Relaxed surfaces of Ge5S8Te2 (I-4)

Miller indices refer to the conventional cell with roughly a = 13.1 Å, c = 9.3 Å. A slab's termination, or an adsorbate's site, needn't be the most stable one. Unless it was free, the lattice is the bulk crystal's, which may come from another functional.

A (100) slab (20 Ge, 32 S and 8 Te atoms), relaxed in r2SCAN with the first 23 atoms held:
60
Lattice="9.2789 0 0 0 13.1919 0 0 0 27.9202" pbc="T T F"
S 1.155 7.099 11.436
S 5.765 7.244 11.601
S 3.513 0.592 11.895
Ge 9.261 5.309 12.069
Ge 2.272 11.984 12.35
Te 1.209 3.19 12.803
Te 8.07 9.988 12.79
Te 5.848 3.405 12.992
Te 3.431 9.8 13.005
Ge 6.911 7.804 13.446
Ge 4.622 1.287 13.726
S 8.153 6.004 13.9
S 1.125 12.544 14.194
S 5.794 12.689 14.359
S 3.458 5.758 14.492
Ge 0.018 10.722 14.908
Ge 2.367 3.846 14.987
S 5.821 8.299 15.357
S 3.514 2.001 15.548
S 1.126 8.891 15.603
S 8.124 1.836 15.692
Ge 6.959 0 16.196
Ge 4.639 6.596 16.196
Ge 1.172 8.713 7.697
S 1.245 6.386 7.764
S 8.376 12.326 7.949
Ge 3.681 3.271 8.438
S 1.5 1.741 8.494
S 8.395 8.621 8.94
S 5.66 2.175 9.019
Ge 7.629 10.61 9.01
S 3.51 8.291 9.134
Ge 0.304 0.365 9.594
Ge 2.344 6.385 9.68
S 5.706 10.938 9.98
S 3.661 4.738 10.226
S 8.095 4.636 10.256
S 1.185 11.619 10.441
Ge 6.928 2.75 10.744
Ge 4.684 9.08 10.907
S 8.169 0.918 11.238
S 3.899 10.94 16.53
S 0.995 4.483 16.627
S 8.158 11.363 16.696
S 5.706 4.85 17.026
Ge 2.501 9.408 17.281
Ge 9.238 2.705 17.492
S 3.456 7.467 17.864
S 5.892 0.143 18.166
S 1.347 1.229 18.436
Ge 4.948 11.287 18.456
Ge 6.334 5.548 19.046
S 7.348 7.615 19.018
Ge 3.17 2.09 19.498
Te 8.092 3.684 19.615
Te 1.673 10.143 19.635
Te 2.688 4.638 19.803
Te 6.03 9.379 19.992
S 3.359 11.847 19.973
S 4.853 5.252 20.719

A (110) slab (40 Ge, 64 S and 16 Te atoms), relaxed in r2SCAN:
120
Lattice="9.2789 0 0 0 18.6562 0 0 0 32.9352" pbc="T T F"
Te 7.278 3.601 6.938
Te 8.63 13.444 6.916
Ge 5.535 0.523 7.627
Ge 7.081 15.467 7.796
S 5.372 2.713 8.091
S 1.199 2.116 8.227
S 0.485 11.786 8.288
S 8.744 10.019 8.364
S 5.694 11.523 8.426
S 3.673 18.406 8.689
Ge 8.971 3.627 8.932
Ge 2.749 5.312 8.9
S 8.158 17.142 9.028
S 0.533 5.68 9.169
S 3.201 7.579 9.321
Ge 4.952 13.073 9.733
S 5.658 15.048 9.71
Ge 2.401 1.169 9.861
Ge 7.149 10.554 9.904
S 5.86 5.533 10.15
S 1.194 14.82 10.195
S 8.118 2.87 10.847
Ge 4.66 7.254 10.942
Ge 9.269 16.601 10.858
S 3.401 2.848 10.987
S 3.394 12.256 10.98
S 7.928 12.264 11.132
Te 1.18 9.338 11.599
Te 5.785 18.573 11.63
Ge 7.003 4.551 11.793
Te 5.972 9.269 11.809
Te 1.222 18.641 11.808
Ge 2.268 13.979 11.935
Ge 4.614 1.963 12.661
S 8.187 6.224 12.68
Ge 9.213 11.314 12.722
S 8.193 15.864 12.719
S 3.653 6.552 12.842
S 3.508 15.62 12.764
S 5.836 3.655 13.467
Ge 2.391 8.233 13.614
S 1.129 13.005 13.58
Ge 7.036 17.552 13.626
S 1.148 3.674 13.689
S 5.725 13.011 13.724
Ge 0.046 5.477 14.447
S 3.535 1.155 14.461
S 8.131 10.473 14.504
Ge 4.673 14.834 14.503
S 3.455 9.941 14.642
S 8.085 0.614 14.652
S 1.136 7.291 15.208
S 5.813 16.615 15.252
Ge 2.289 2.759 15.389
Ge 6.883 12.088 15.41
S 1.127 16.862 15.829
S 5.807 7.541 15.85
Te 8.059 14.11 16.434
Ge 9.244 0.005 16.467
Te 8.088 4.549 16.482
Te 3.448 4.779 16.454
Ge 4.605 9.323 16.468
Te 3.419 13.874 16.501
S 1.168 1.787 17.085
S 5.767 11.122 17.106
Ge 6.929 6.569 17.546
Ge 2.244 15.896 17.526
S 5.776 2.037 17.727
S 1.173 11.369 17.683
S 3.446 8.714 18.283
S 8.095 18.043 18.293
Ge 0.033 13.151 18.433
S 3.492 17.511 18.431
Ge 4.686 3.851 18.489
S 8.175 8.173 18.474
S 5.788 5.654 19.246
S 1.086 14.973 19.211
Ge 7.03 1.095 19.321
Ge 2.396 10.433 19.309
S 5.768 14.979 19.355
S 1.196 5.673 19.468
S 8.293 2.776 20.093
S 3.553 12.12 20.216
S 8.147 12.364 20.171
Ge 4.573 16.67 20.213
S 3.548 3.104 20.255
Ge 9.254 7.365 20.274
Ge 6.908 14.005 21.001
Te 1.333 0.059 21.126
Ge 2.363 4.777 21.143
Te 5.861 9.343 21.127
Te 1.146 9.411 21.305
Te 5.819 18.646 21.336
S 3.288 15.72 21.803
S 8.04 6.48 21.948
Ge 0.02 2.074 21.993
S 8.033 15.728 21.955
S 3.479 6.458 22.088
Ge 4.629 11.383 22.077
S 5.833 13.164 22.74
S 1.22 3.795 22.785
Ge 2.509 17.431 23.031
Ge 7.041 8.16 23.074
S 1.018 12.936 23.226
Ge 0.312 14.911 23.202
S 7.84 1.75 23.614
S 5.173 3.648 23.766
S 3.519 10.843 23.907
Ge 7.389 4.016 24.035
Ge 4.332 5.701 24.003
S 8.312 9.578 24.246
S 1.055 16.461 24.509
S 5.124 16.199 24.647
S 4.105 17.966 24.571
S 5.839 7.212 24.708
S 0.732 6.615 24.844
Ge 2.441 12.517 25.139
Ge 0.896 8.805 25.309
Te 2.638 5.727 25.997
Te 3.99 14.54 26.02

A (100) slab (20 Ge, 32 S and 8 Te atoms), relaxed in r2SCAN with the first 22 atoms held:
60
Lattice="9.2789 0 0 0 13.1919 0 0 0 27.2869" pbc="T T F"
S 3.485 8.432 11.221
Ge 0 0 11.725
Ge 2.32 6.596 11.725
S 3.485 4.76 12.228
S 5.766 10.897 12.317
S 8.154 4.595 12.373
S 1.181 11.489 12.563
Ge 7.007 2.75 12.933
Ge 4.657 9.066 13.012
S 8.098 0.838 13.428
S 1.155 7.099 13.561
S 5.765 7.244 13.726
S 3.513 0.592 14.02
Ge 9.261 5.309 14.194
Ge 2.272 11.984 14.475
Te 1.209 3.19 14.929
Te 8.07 9.988 14.915
Te 5.848 3.405 15.117
Te 3.431 9.8 15.13
Ge 6.911 7.804 15.571
Ge 4.622 1.287 15.851
S 8.153 6.004 16.025
S 0.483 1.55 7.44
S 8.419 6.664 7.443
Te 1.28 9.648 7.467
Ge 3.348 11.448 7.634
Te 5.607 10.078 8.196
Te 3.422 3.41 8.331
Ge 7.596 4.986 8.542
Te 7.841 2.368 8.595
Ge 2.042 1.366 9.144
Ge 0.138 8.055 9.083
S 3.157 12.702 9.552
S 5.957 5.802 9.748
S 1.159 6.175 9.889
S 8.126 12.376 9.987
Ge 6.875 10.485 10.381
Ge 4.655 4.089 10.461
S 8.155 8.673 10.843
S 1.131 1.842 11.116
S 5.709 2.248 11.164
S 1.273 12.396 16.431
S 3.377 5.605 16.652
S 8.426 1.684 16.906
S 5.558 12.722 16.905
Ge 0.076 10.607 17.08
Ge 2.161 3.788 17.212
S 5.836 8.091 17.499
S 3.356 1.95 17.658
S 1.017 8.656 17.845
Ge 7.304 0.232 18.147
Ge 4.893 6.178 18.204
Ge 8.01 3.141 18.553
S 8.249 11.5 18.823
S 0.652 4.294 18.877
S 6.057 4.409 19.033
Ge 2.834 8.994 19.083
S 3.502 10.828 19.614
S 3.677 7.069 19.908
S 7.22 1.561 19.973

A (121) slab (30 Ge, 48 S and 12 Te atoms), relaxed in r2SCAN with the first 35 atoms held:
90
Lattice="10.4182 0 0 -4.22 15.5665 0 0 0 29.1132" pbc="T T F"
S 9.344 0.448 11.98
S 4.247 3.655 11.976
S -0.934 6.882 12.019
Te -0.71 13.094 12.026
S 4.709 9.781 12.109
S 7.6 3.8 13.248
Te 2.613 7.069 13.176
S -2.44 9.939 13.436
S 2.806 13.054 13.513
S 2.135 0.573 13.553
Ge 5.501 3.176 13.759
Ge 0.261 6.323 13.84
Ge 0 0 13.889
Ge 5.922 9.219 13.919
Ge 0.712 12.415 14.038
Te 5.831 0.74 14.455
S 0.486 4.171 14.461
S 6.22 13.425 14.53
S 6.13 7.071 14.551
S 0.923 10.256 14.562
Ge 8.924 3.28 14.982
Ge 4.096 6.311 15.117
Ge -1.077 9.446 15.134
Ge 4.21 12.649 15.201
Ge -0.702 15.544 15.234
S 9.335 1.121 15.492
S 4.396 4.127 15.473
S -0.752 7.284 15.581
S -0.4 13.379 15.738
Te 4.662 10.23 15.899
Te 7.642 4.179 17.005
S 3.058 7.099 16.958
S -2.039 10.306 16.955
S 3.198 13.534 16.998
S 2.643 0.866 17.087
S 1.016 1.914 7.113
Te 9.417 0.863 8.163
S -0.641 12.771 8.232
Ge -3.019 12.427 8.381
S 3.993 3.26 8.459
S -1.331 6.429 8.498
Ge 6.774 5.782 8.653
S 4.113 9.637 8.711
Ge 1.989 2.439 9.005
Te -2.612 9.898 9.23
S 2.097 6.767 9.549
Ge 2.263 8.904 9.53
S 7.283 3.713 9.747
S 2.715 13.03 9.713
Ge 3.003 15.261 9.721
Ge 0.607 12.333 9.959
S 2.283 0.524 10.155
Ge 5.353 2.83 10.181
Ge -0.022 5.977 10.158
Ge -4.004 15.308 10.185
Ge 5.713 8.904 10.255
S 0.684 10.024 10.441
S 6.587 13.141 10.474
S 5.401 0.595 10.59
S 5.929 6.785 10.671
Te 0.641 3.615 10.872
Te -3.817 14.082 18.133
S 6.112 1.109 18.157
S 1.339 10.573 18.183
S 0.68 4.165 18.472
S 6.216 7.66 18.476
Ge 4.143 0.248 18.585
Ge 8.141 6.546 18.787
Ge 4.24 6.738 18.782
Ge -0.768 10.092 18.793
Ge 4.361 13.031 18.863
S 0.068 13.676 19.006
Ge 9.002 3.586 19.163
S 4.085 4.609 19.556
S 4.525 10.951 19.711
Ge -1.984 13.393 19.806
Ge 2.534 9.933 19.974
Ge 7.115 0.598 20.076
S 9.137 1.543 20.059
Ge 1.949 4.583 20.223
S -2.033 11.257 20.319
S 7.824 4.933 20.433
S 3.162 7.794 20.402
Te -0.497 8.091 20.441
S 3.276 14.038 20.568
Te 3.44 1.17 21.09
S -1.929 14.72 21.708
S 5.778 1.27 21.788
Te 0.986 9.955 22.035
S 1.331 4.422 22.153

A (101) slab (20 Ge, 32 S and 8 Te atoms), relaxed in r2SCAN with the first 24 atoms held:
60
Lattice="10.4182 0 0 2.0661 10.2112 0 0 0 28.8796" pbc="T T F"
S 5.886 7.4 11.611
S 4.247 4.124 12.047
Ge 0 0 12.159
S 2.135 0.664 12.173
Ge 10.496 7.024 12.435
S 2.088 8.029 12.643
Te 10.948 4.572 13.006
S 9.344 1.322 13.607
Ge 6.998 7.387 13.565
S 9.092 8.201 13.712
Ge 5.209 4.261 14.056
S 7.209 5.246 14.16
S 5.534 2.154 14.72
Te 5.576 8.961 14.991
Ge 1.79 4.654 15.227
S 3.846 5.518 15.299
Ge 10.382 1.532 15.599
S 1.998 2.471 15.723
S 2.33 9.662 16.353
S 10.995 6.028 16.534
Ge 6.547 2.164 16.709
Te 8.899 3.139 16.924
Ge 6.858 9.162 17.195
S 8.838 10.194 17.215
S 5.408 6.273 7.149
Te 8.376 2.755 7.293
Te 1.924 6.134 7.514
S 8.026 8.897 7.491
S 8.62 5.104 7.644
Ge 6.173 8.156 7.871
S 4.555 3.33 8.715
Ge 10.435 5.376 9.006
Ge 4.098 5.632 9.018
S 4.551 9.216 8.993
Ge 8.979 2.39 9.782
S 10.968 3.394 9.9
S 9.308 0.212 10.22
S 9.551 6.947 10.41
Ge 5.503 2.894 10.642
Ge 5.543 9.541 10.957
S 7.619 3.567 11.094
Te 5.782 0.4 11.177
S 7.422 7.137 17.923
S 5.547 3.573 18.285
Ge 3.299 9.651 18.317
S 3.39 0.285 18.374
Ge 1.613 6.189 18.511
Te 3.956 7.192 18.691
S 1.754 4.082 19.383
S 10.898 7.715 19.662
Ge 8.678 7.356 19.782
S 0.676 0.669 20.008
Ge 3.781 3.58 20.095
Ge 6.907 3.673 20.298
S 8.629 5.17 20.508
Ge 4.903 10.105 20.827
Te 7.483 0.924 20.956
S 5.183 4.954 21.108
S 8.087 9.136 21.082
S 3.784 1.914 21.484

A (101) slab (20 Ge, 32 S and 8 Te atoms), relaxed in r2SCAN with the first 24 atoms held:
60
Lattice="10.4182 0 0 2.0661 10.2112 0 0 0 28.8796" pbc="T T F"
S 5.886 7.4 11.611
S 4.247 4.124 12.047
Ge 0 0 12.159
S 2.135 0.664 12.173
Ge 10.496 7.024 12.435
S 2.088 8.029 12.643
Te 10.948 4.572 13.006
S 9.344 1.322 13.607
Ge 6.998 7.387 13.565
S 9.092 8.201 13.712
Ge 5.209 4.261 14.056
S 7.209 5.246 14.16
S 5.534 2.154 14.72
Te 5.576 8.961 14.991
Ge 1.79 4.654 15.227
S 3.846 5.518 15.299
Ge 10.382 1.532 15.599
S 1.998 2.471 15.723
S 2.33 9.662 16.353
S 10.995 6.028 16.534
Ge 6.547 2.164 16.709
Te 8.899 3.139 16.924
Ge 6.858 9.162 17.195
S 8.838 10.194 17.215
S 5.399 6.284 7.128
Te 8.401 2.75 7.28
Te 1.923 6.148 7.534
S 8.04 8.882 7.509
S 8.605 5.101 7.664
Ge 6.18 8.15 7.872
S 4.53 3.329 8.72
Ge 10.426 5.368 9.009
Ge 4.105 5.635 9.004
S 4.556 9.213 8.991
Ge 8.977 2.387 9.771
S 10.965 3.393 9.912
S 9.306 0.209 10.223
S 9.549 6.946 10.413
Ge 5.498 2.894 10.638
Ge 5.544 9.541 10.955
S 7.615 3.566 11.082
Te 5.782 0.4 11.173
S 7.416 7.129 17.914
S 5.566 3.579 18.284
Ge 3.3 9.666 18.315
S 3.395 0.293 18.373
Ge 1.618 6.197 18.506
Te 3.956 7.211 18.708
S 1.777 4.098 19.386
S 10.896 7.736 19.638
Ge 8.692 7.302 19.76
S 0.677 0.711 19.99
Ge 3.817 3.609 20.079
Ge 6.935 3.65 20.32
S 8.694 5.151 20.465
Ge 4.889 10.146 20.831
Te 7.447 0.715 21.035
S 5.214 4.989 21.089
S 8.054 8.991 21.161
S 3.813 1.938 21.468
